Relaxed structures from a DFT study of dmbd adsorbed on Al-terminated RuAl(100)

They can include metastable forms and reference structures, such as a clean host or a free molecule. Learned potentials proposed many of the starting structures, and made any amorphous part.

A slab (Al48C6H10Ru36), relaxed in rev-vdW-DF2 with the first 48 atoms held:
100
Lattice="10.7907 0 0 -4.1503 9.9606 0 0 0 27.5" pbc="T T F"
Al 0 0 6
Al 4.15 0.83 6
Al 8.3 1.66 6
Al 1.66 2.49 6
Al 5.81 3.32 6
Al -0.83 4.15 6
Al 3.32 4.98 6
Al 7.471 5.81 6
Al 0.83 6.64 6
Al 4.98 7.471 6
Al -1.66 8.3 6
Al 2.49 9.131 6
Ru 2.075 0.415 7.496
Ru 6.225 1.245 7.496
Ru -0.415 2.075 7.496
Ru 3.735 2.905 7.496
Ru 7.886 3.735 7.496
Ru 1.245 4.565 7.496
Ru 5.395 5.395 7.496
Ru -1.245 6.225 7.496
Ru 2.905 7.056 7.496
Ru 7.055 7.886 7.496
Ru 0.415 8.716 7.496
Ru 4.565 9.546 7.496
Al 0 0 8.993
Al 4.15 0.83 8.993
Al 8.3 1.66 8.993
Al 1.66 2.49 8.993
Al 5.81 3.32 8.993
Al -0.83 4.15 8.993
Al 3.32 4.98 8.993
Al 7.471 5.81 8.993
Al 0.83 6.64 8.993
Al 4.98 7.471 8.993
Al -1.66 8.3 8.993
Al 2.49 9.131 8.993
Ru 2.075 0.415 10.489
Ru 6.225 1.245 10.489
Ru -0.415 2.075 10.489
Ru 3.735 2.905 10.489
Ru 7.886 3.735 10.489
Ru 1.245 4.565 10.489
Ru 5.395 5.395 10.489
Ru -1.245 6.225 10.489
Ru 2.905 7.056 10.489
Ru 7.055 7.886 10.489
Ru 0.415 8.716 10.489
Ru 4.565 9.546 10.489
Al 10.787 0.005 11.988
Al 4.14 0.828 11.967
Al 8.303 1.674 11.983
Al 1.651 2.487 11.972
Al 5.819 3.328 11.972
Al -0.832 4.135 11.983
Al 3.326 4.988 11.97
Al 7.475 5.804 11.988
Al 0.826 6.637 11.975
Al 4.968 7.472 11.982
Al -1.653 8.296 11.966
Al 2.502 9.13 11.97
Ru 2.05 0.412 13.534
Ru 6.214 1.249 13.515
Ru 3.732 2.904 13.51
Ru 1.25 4.562 13.521
Ru 5.413 5.415 13.526
Ru -1.264 6.207 13.544
Ru 2.911 7.058 13.546
Ru 7.048 7.883 13.475
Ru 0.425 8.719 13.512
Ru 4.586 9.546 13.533
Ru -0.408 2.04 13.56
Ru 7.881 3.771 13.561
Al -1.674 8.294 14.742
Al 4.13 0.825 14.786
Al 8.293 1.666 14.782
Al 1.661 2.485 14.804
Al 5.804 3.338 14.782
Al -0.824 4.13 14.805
Al 3.343 4.982 14.776
Al 0.818 6.64 14.787
Al 2.511 9.141 14.779
Al 5.015 7.481 14.895
Al 7.437 5.886 15.045
Al 6.639 9.88 15.044
C 7.167 6.341 17.05
C 6.568 9.362 17.05
C 5.828 6.935 17.302
H -2.802 7.028 17.314
C 5.557 8.302 17.303
H -3.201 9.042 17.314
H 4.987 4.946 17.39
H 4.021 9.82 17.387
H 10.478 0.302 17.64
H 7.289 5.418 17.641
H 3.759 6.218 17.598
H 3.371 8.175 17.593
C 4.803 5.946 17.814
C 4.231 8.825 17.812
H 4.897 5.852 18.911
H 4.279 8.947 18.91

A slab (Al48C6H10Ru36), relaxed in rev-vdW-DF2 with the first 48 atoms held:
100
Lattice="10.7907 0 0 -4.1503 9.9606 0 0 0 27.5" pbc="T T F"
Al 0 0 6
Al 4.15 0.83 6
Al 8.3 1.66 6
Al 1.66 2.49 6
Al 5.81 3.32 6
Al -0.83 4.15 6
Al 3.32 4.98 6
Al 7.471 5.81 6
Al 0.83 6.64 6
Al 4.98 7.471 6
Al -1.66 8.3 6
Al 2.49 9.131 6
Ru 2.075 0.415 7.496
Ru 6.225 1.245 7.496
Ru -0.415 2.075 7.496
Ru 3.735 2.905 7.496
Ru 7.886 3.735 7.496
Ru 1.245 4.565 7.496
Ru 5.395 5.395 7.496
Ru -1.245 6.225 7.496
Ru 2.905 7.056 7.496
Ru 7.055 7.886 7.496
Ru 0.415 8.716 7.496
Ru 4.565 9.546 7.496
Al 0 0 8.993
Al 4.15 0.83 8.993
Al 8.3 1.66 8.993
Al 1.66 2.49 8.993
Al 5.81 3.32 8.993
Al -0.83 4.15 8.993
Al 3.32 4.98 8.993
Al 7.471 5.81 8.993
Al 0.83 6.64 8.993
Al 4.98 7.471 8.993
Al -1.66 8.3 8.993
Al 2.49 9.131 8.993
Ru 2.075 0.415 10.489
Ru 6.225 1.245 10.489
Ru -0.415 2.075 10.489
Ru 3.735 2.905 10.489
Ru 7.886 3.735 10.489
Ru 1.245 4.565 10.489
Ru 5.395 5.395 10.489
Ru -1.245 6.225 10.489
Ru 2.905 7.056 10.489
Ru 7.055 7.886 10.489
Ru 0.415 8.716 10.489
Ru 4.565 9.546 10.489
Al 0.008 0.006 11.971
Al 4.154 0.822 11.989
Al 8.291 1.658 11.981
Al 1.663 2.494 11.974
Al 5.819 3.319 11.99
Al -0.84 4.145 11.972
Al 3.318 4.975 11.973
Al 7.466 5.802 11.97
Al 0.831 6.648 11.97
Al 4.978 7.461 11.97
Al -1.656 8.307 11.969
Al 2.49 9.142 11.979
Ru 2.098 0.426 13.535
Ru -0.41 2.077 13.53
Ru 3.767 2.883 13.505
Ru 7.864 3.728 13.539
Ru 1.23 4.574 13.532
Ru 5.394 5.37 13.534
Ru -1.247 6.226 13.515
Ru 2.905 7.051 13.525
Ru 7.056 7.885 13.511
Ru 0.415 8.732 13.529
Ru 4.575 9.539 13.523
Ru 6.19 1.269 13.56
Al 0.022 0.004 14.786
Al 8.284 1.654 14.788
Al 1.705 2.508 14.786
Al -0.855 4.145 14.797
Al 3.318 4.938 14.777
Al 7.466 5.806 14.784
Al 0.826 6.665 14.795
Al 4.984 7.448 14.785
Al -1.657 8.305 14.781
Al 2.489 9.146 14.784
Al 4.143 0.827 15.064
Al 5.792 3.326 15.071
C 4.118 0.874 17.111
C 5.668 3.333 17.118
H 5.166 0.74 17.435
H 1.509 1.372 17.436
H 4.04 5.46 17.374
H 3.541 0.005 17.469
H 6.238 2.451 17.46
H 6.193 4.234 17.48
C 3.523 2.152 17.578
C 4.254 3.314 17.575
C 3.716 4.64 18.047
C 2.103 2.051 18.077
H 1.572 3.01 18.139
H 2.622 4.682 18.128
H 4.135 4.902 19.037
H 2.081 1.594 19.084

A slab (Al48C6H10Ru36), relaxed in rev-vdW-DF2 with the first 48 atoms held:
100
Lattice="10.7907 0 0 -4.1503 9.9606 0 0 0 27.5" pbc="T T F"
Al 0 0 6
Al 4.15 0.83 6
Al 8.3 1.66 6
Al 1.66 2.49 6
Al 5.81 3.32 6
Al -0.83 4.15 6
Al 3.32 4.98 6
Al 7.471 5.81 6
Al 0.83 6.64 6
Al 4.98 7.471 6
Al -1.66 8.3 6
Al 2.49 9.131 6
Ru 2.075 0.415 7.496
Ru 6.225 1.245 7.496
Ru -0.415 2.075 7.496
Ru 3.735 2.905 7.496
Ru 7.886 3.735 7.496
Ru 1.245 4.565 7.496
Ru 5.395 5.395 7.496
Ru -1.245 6.225 7.496
Ru 2.905 7.056 7.496
Ru 7.055 7.886 7.496
Ru 0.415 8.716 7.496
Ru 4.565 9.546 7.496
Al 0 0 8.993
Al 4.15 0.83 8.993
Al 8.3 1.66 8.993
Al 1.66 2.49 8.993
Al 5.81 3.32 8.993
Al -0.83 4.15 8.993
Al 3.32 4.98 8.993
Al 7.471 5.81 8.993
Al 0.83 6.64 8.993
Al 4.98 7.471 8.993
Al -1.66 8.3 8.993
Al 2.49 9.131 8.993
Ru 2.075 0.415 10.489
Ru 6.225 1.245 10.489
Ru -0.415 2.075 10.489
Ru 3.735 2.905 10.489
Ru 7.886 3.735 10.489
Ru 1.245 4.565 10.489
Ru 5.395 5.395 10.489
Ru -1.245 6.225 10.489
Ru 2.905 7.056 10.489
Ru 7.055 7.886 10.489
Ru 0.415 8.716 10.489
Ru 4.565 9.546 10.489
Al 0.003 0.009 11.97
Al 4.149 0.821 11.97
Al 8.305 1.667 11.969
Al 1.662 2.495 11.973
Al 5.819 3.325 11.971
Al -0.839 4.151 11.99
Al 3.317 4.977 11.973
Al 7.481 5.813 11.98
Al 0.826 6.648 11.989
Al 4.973 7.464 11.97
Al -1.659 8.289 11.98
Al 2.486 9.124 11.969
Ru 2.075 0.419 13.527
Ru 6.227 1.244 13.514
Ru -0.413 2.1 13.534
Ru 3.75 2.896 13.532
Ru 7.905 3.742 13.536
Ru 1.213 4.587 13.504
Ru 5.391 5.393 13.528
Ru 2.883 7.045 13.535
Ru 7.045 7.892 13.523
Ru 0.416 8.697 13.533
Ru 4.565 9.546 13.511
Ru -1.21 6.202 13.56
Al -0.004 0.022 14.785
Al 4.154 0.805 14.795
Al 8.305 1.664 14.783
Al 1.661 2.535 14.78
Al 5.835 3.326 14.796
Al 3.277 4.962 14.783
Al 7.486 5.816 14.787
Al 4.958 7.466 14.786
Al -1.659 8.284 14.786
Al 2.487 9.126 14.782
Al -0.818 4.143 15.068
Al 0.839 6.637 15.066
C -0.718 4.135 17.116
C 0.874 6.566 17.115
H 0.854 1.975 17.406
H 3.476 6.013 17.43
H -0.169 6.718 17.444
H -1.262 3.245 17.476
H -1.274 5.028 17.452
H 1.468 7.424 17.473
C 0.694 4.128 17.578
C 1.446 5.277 17.579
H 2.295 2.726 18.142
C 1.202 2.795 18.066
H 3.378 4.378 18.136
C 2.868 5.349 18.075
H 0.783 2.56 19.062
H 2.905 5.807 19.081
